Relaxed structures: Pm-3m ScPt3(100) on P63/mmc LiO(10-10)

6 cells of ScPt3(100) on 4 of LiO(10-10), with [001] along [1-21-3]; the film is strained by +3.8% and −4.6% in the plane and +1.0% along its normal. The learned potential PET-MAD placed the film on the substrate, for up to three pairs of terminations. DFT then relaxed up to 6 Å on each side of the interface, with the rest of the substrate held and the rest of the film rigid, and the same atoms of each slab alone.

The interface (96 Li, 96 O, 54 Pt and 18 Sc atoms), relaxed in r2SCAN+rVV10:
264
Lattice="3.1005 7.5624 0 -9.3014 7.5624 0 0 0 43.2" pbc="T T F"
Li -4.641 5.667 7.563
Li -1.54 5.667 7.563
Li 1.56 5.667 7.563
Li -4.641 13.229 7.563
O -3.091 4.896 8.284
O 0.01 4.896 8.284
O -6.19 6.44 8.277
O -3.09 6.44 8.277
O 0.01 6.44 8.277
O -6.191 12.458 8.284
O -3.091 12.458 8.284
O -6.19 14.002 8.277
Li -7.753 7.6 9.25
Li -4.652 7.6 9.25
Li -1.552 7.6 9.25
Li 1.549 7.6 9.25
Li -1.556 3.74 9.256
Li -7.757 11.302 9.256
Li -4.657 11.302 9.256
Li -1.556 11.302 9.256
O 0.001 1.125 9.999
O -3.101 2.65 9.998
O 0 2.65 9.998
O -6.2 8.688 9.999
O -3.1 8.688 9.999
O 0.001 8.688 9.999
O -6.201 10.213 9.998
O -3.101 10.213 9.998
Li -6.198 5.67 10.068
Li -3.098 5.67 10.068
Li 0.003 5.67 10.068
Li -6.198 13.232 10.068
Li -1.549 1.89 10.897
O -4.648 4.907 10.941
O -1.548 4.907 10.941
O 1.553 4.907 10.941
O -7.749 6.433 10.938
O -4.649 6.433 10.938
O -1.548 6.433 10.938
O 1.552 6.433 10.938
Li -7.75 9.452 10.897
Li -4.65 9.452 10.897
Li -1.549 9.452 10.897
O -4.648 12.469 10.941
Li 0.001 0.026 11.822
Li -3.103 3.757 11.827
Li -0.003 3.757 11.827
Li -6.2 7.589 11.822
Li -3.1 7.589 11.822
Li 0.001 7.589 11.822
Li -6.204 11.319 11.827
Li -3.103 11.319 11.827
O -1.55 2.66 12.71
Li -4.651 5.672 12.71
Li -1.55 5.672 12.71
Li 1.55 5.672 12.71
O -7.751 8.683 12.71
O -4.651 8.683 12.71
O -1.55 8.683 12.71
O 1.55 8.683 12.71
O -7.751 10.223 12.71
O -4.651 10.223 12.71
O -1.55 10.223 12.71
Li -4.651 13.234 12.71
Li 0 1.891 13.606
O -3.1 4.902 13.606
O 0 4.902 13.606
O -6.201 6.441 13.606
O -3.1 6.441 13.606
O 0 6.441 13.606
Li -6.201 9.453 13.606
Li -3.1 9.453 13.606
Li 0 9.453 13.606
O -6.201 12.464 13.606
O -3.1 12.464 13.606
O -6.201 14.004 13.606
Li -4.651 3.781 14.501
Li -1.55 3.781 14.501
Li 1.55 3.781 14.501
Li -7.751 7.562 14.501
Li -4.651 7.562 14.501
Li -1.55 7.562 14.501
Li 1.55 7.562 14.501
Li -4.651 11.344 14.501
O 0 1.121 15.396
O -3.1 2.66 15.396
O 0 2.66 15.396
Li -6.201 5.672 15.396
Li -3.1 5.672 15.396
Li 0 5.672 15.396
O -6.201 8.683 15.396
O -3.1 8.683 15.396
O 0 8.683 15.396
O -6.201 10.223 15.396
O -3.1 10.223 15.396
Li -6.201 13.234 15.396
Li -1.55 1.891 16.291
O -4.651 4.902 16.291
O -1.55 4.902 16.291
O 1.55 4.902 16.291
O -7.751 6.442 16.291
O -4.651 6.442 16.291
O -1.55 6.441 16.291
O 1.55 6.441 16.291
Li -7.751 9.453 16.291
Li -4.651 9.453 16.291
Li -1.55 9.453 16.291
O -4.651 12.465 16.291
Li 0 0 17.186
Li -3.1 3.781 17.186
Li 0 3.781 17.186
Li -6.201 7.562 17.186
Li -3.1 7.562 17.186
Li 0 7.562 17.186
Li -6.201 11.344 17.186
Li -3.1 11.344 17.186
O -1.55 2.66 18.081
Li -4.651 5.672 18.081
Li -1.55 5.672 18.081
Li 1.55 5.672 18.081
O -7.751 8.683 18.081
O -4.651 8.683 18.081
O -1.55 8.683 18.081
O 1.55 8.683 18.081
O -7.751 10.223 18.081
O -4.651 10.223 18.081
O -1.55 10.223 18.081
Li -4.651 13.234 18.081
Li 0.007 9.454 18.947
Li -0.011 1.865 18.966
O -3.092 4.914 18.966
O 0.007 4.911 18.962
O -6.201 6.43 18.959
O -3.072 6.443 18.994
O -0.009 6.439 19.031
Li -6.196 9.447 18.973
Li -3.114 9.455 18.988
O -6.182 12.468 18.952
O -3.113 12.462 18.952
O -6.202 13.999 18.967
Li -1.528 3.758 19.795
Li -7.701 11.362 19.846
Li -7.768 7.569 19.863
Li -4.65 7.553 19.866
Li -1.516 7.599 19.878
Li -1.595 11.335 19.865
Li -4.665 11.342 19.966
Li 1.507 7.582 20.062
O -3.152 2.601 20.662
O -0.051 2.638 20.701
Li -6.205 5.722 20.715
O -6.253 8.64 20.723
O -3.168 8.691 20.733
Li -6.154 13.298 20.701
O -0.08 1.113 20.799
Li 0 5.603 20.776
Li -3.044 5.729 20.766
O -6.217 10.167 20.816
O -3.133 10.206 20.944
O -0.03 8.681 20.991
O -4.671 4.928 21.543
Li -7.813 9.439 21.514
O -1.499 4.653 21.598
O 1.655 4.825 21.581
O -4.608 6.432 21.629
Li -1.584 2.136 21.741
O -7.713 6.532 21.733
Li -4.737 9.325 21.681
O -4.607 12.57 21.701
O 1.627 6.336 21.777
Li -1.714 9.139 21.804
O -1.529 6.135 21.969
Li -3.271 3.825 22.062
Li 0.407 3.705 22.494
Li -6.05 7.431 22.496
Li -3.022 11.783 22.568
Li -6.164 12.751 22.793
Li -3.204 7.07 22.929
Li -8.941 7.856 22.901
Li 0.15 6.203 23.045
Li -0.054 8.727 23.33
O -8.335 9.63 23.294
Li -1.655 4.561 23.525
O -1.906 8.37 23.535
O -5.141 8.785 23.499
Li -6.499 10.111 23.488
O -2.789 2.991 23.571
Li -3.369 9.494 23.752
O 0.195 4.59 24.229
O -2.769 11.294 24.383
O 0.494 7.324 24.46
O -5.941 12.627 24.594
Sc 0.415 2.658 25.092
Sc -3.866 3.485 25.129
Sc -1.496 7.636 25.318
Sc -5.429 8.436 25.43
Sc 1.54 5.837 25.452
Sc -4.06 12.453 25.561
Pt -3.953 6.09 25.818
Pt -8.192 7.489 25.909
Pt 1.2 8.737 25.866
Pt -1.18 4.987 25.955
Pt -6.406 10.979 25.976
Pt -3.08 9.857 26.085
Pt -6.19 6.707 27.6
Pt 0.938 4.23 27.718
Pt -7.277 9.249 27.739
Pt -0.95 9.316 27.673
Pt -1.529 2.956 27.764
Pt -5.135 4.249 27.791
Pt -0.022 6.784 27.817
Pt -3.651 8.008 27.821
Pt -5.732 13.049 27.841
Pt -0.534 0.438 27.961
Pt -2.608 5.482 27.979
Pt -4.703 10.53 27.994
Sc 0.234 2.337 29.789
Sc -3.376 3.589 29.79
Pt -0.783 4.837 29.826
Pt -4.433 6.147 29.818
Sc 1.761 6.113 29.794
Pt -7.997 7.391 29.808
Sc -1.821 7.398 29.788
Sc -5.481 8.616 29.783
Pt 0.723 8.644 29.821
Pt -2.815 9.908 29.801
Pt -6.542 11.155 29.806
Sc -3.872 12.444 29.775
Pt -0.545 0.448 31.789
Pt -1.578 2.969 31.791
Pt -5.195 4.23 31.791
Pt 1.005 4.23 31.789
Pt -2.612 5.49 31.789
Pt -6.229 6.75 31.789
Pt -0.028 6.75 31.791
Pt -3.645 8.011 31.791
Pt -7.262 9.271 31.791
Pt -1.062 9.271 31.789
Pt -4.679 10.532 31.789
Pt -5.712 13.053 31.791
Sc 0.232 2.341 33.833
Sc -3.385 3.601 33.833
Pt -0.803 4.862 33.764
Pt -4.42 6.122 33.764
Sc 1.783 6.122 33.833
Pt -8.037 7.383 33.764
Sc -1.835 7.383 33.833
Sc -5.452 8.643 33.833
Pt 0.748 8.643 33.764
Pt -2.87 9.904 33.764
Pt -6.487 11.164 33.764
Sc -3.901 12.424 33.833
Pt -0.545 0.45 35.703
Pt -1.577 2.971 35.697
Pt -5.194 4.231 35.697
Pt 1.005 4.231 35.703
Pt -2.612 5.491 35.703
Pt -6.229 6.752 35.703
Pt -0.026 6.752 35.697
Pt -3.644 8.012 35.697
Pt -7.261 9.273 35.697
Pt -1.062 9.273 35.703
Pt -4.679 10.533 35.703
Pt -5.71 13.054 35.697

The strained slab of Pm-3m ScPt3(100) alone (54 Pt and 18 Sc atoms), relaxed in r2SCAN+rVV10:
72
Lattice="3.1005 7.5624 0 -9.3014 7.5624 0 0 0 23.04" pbc="T T F"
Sc 0.497 2.104 6.615
Sc -3.12 3.364 6.615
Sc 2.047 5.885 6.615
Sc -1.57 7.145 6.615
Sc -5.187 8.406 6.615
Sc -3.637 12.187 6.615
Pt -0.536 4.624 6.66
Pt -4.153 5.885 6.66
Pt -7.77 7.145 6.66
Pt 1.014 8.406 6.66
Pt -2.603 9.666 6.66
Pt -6.22 10.926 6.66
Pt -1.311 2.734 8.586
Pt 1.273 3.994 8.612
Pt -2.345 5.255 8.612
Pt -5.962 6.515 8.612
Pt 0.239 6.515 8.586
Pt -3.378 7.775 8.586
Pt 2.823 7.775 8.612
Pt -6.995 9.036 8.586
Pt -0.794 9.036 8.612
Pt -4.412 10.296 8.612
Pt -1.828 11.557 8.586
Pt -5.445 12.817 8.586
Sc 0.498 2.104 10.596
Sc -3.12 3.364 10.596
Pt -0.536 4.624 10.594
Pt -4.153 5.885 10.594
Sc 2.048 5.885 10.596
Pt -7.771 7.145 10.594
Sc -1.569 7.145 10.596
Sc -5.187 8.406 10.596
Pt 1.014 8.406 10.594
Pt -2.603 9.666 10.594
Pt -6.22 10.926 10.594
Sc -3.636 12.187 10.596
Pt -1.311 2.734 12.581
Pt 1.272 3.994 12.579
Pt -2.345 5.255 12.579
Pt -5.962 6.515 12.579
Pt 0.24 6.515 12.581
Pt -3.378 7.775 12.581
Pt 2.822 7.775 12.579
Pt -6.995 9.036 12.581
Pt -0.795 9.036 12.579
Pt -4.412 10.296 12.579
Pt -1.827 11.557 12.581
Pt -5.445 12.817 12.581
Sc 0.5 2.105 14.623
Sc -3.118 3.366 14.623
Pt -0.535 4.627 14.554
Pt -4.153 5.887 14.554
Sc 2.05 5.887 14.623
Pt -7.77 7.147 14.554
Sc -1.567 7.147 14.623
Sc -5.185 8.408 14.623
Pt 1.015 8.408 14.554
Pt -2.603 9.668 14.554
Pt -6.22 10.928 14.554
Sc -3.634 12.189 14.623
Pt -1.309 2.735 16.487
Pt 1.272 3.995 16.493
Pt -2.345 5.256 16.493
Pt -5.962 6.516 16.493
Pt 0.241 6.516 16.487
Pt -3.376 7.777 16.487
Pt 2.822 7.777 16.493
Pt -6.994 9.037 16.487
Pt -0.795 9.037 16.493
Pt -4.412 10.297 16.493
Pt -1.826 11.558 16.487
Pt -5.443 12.819 16.487
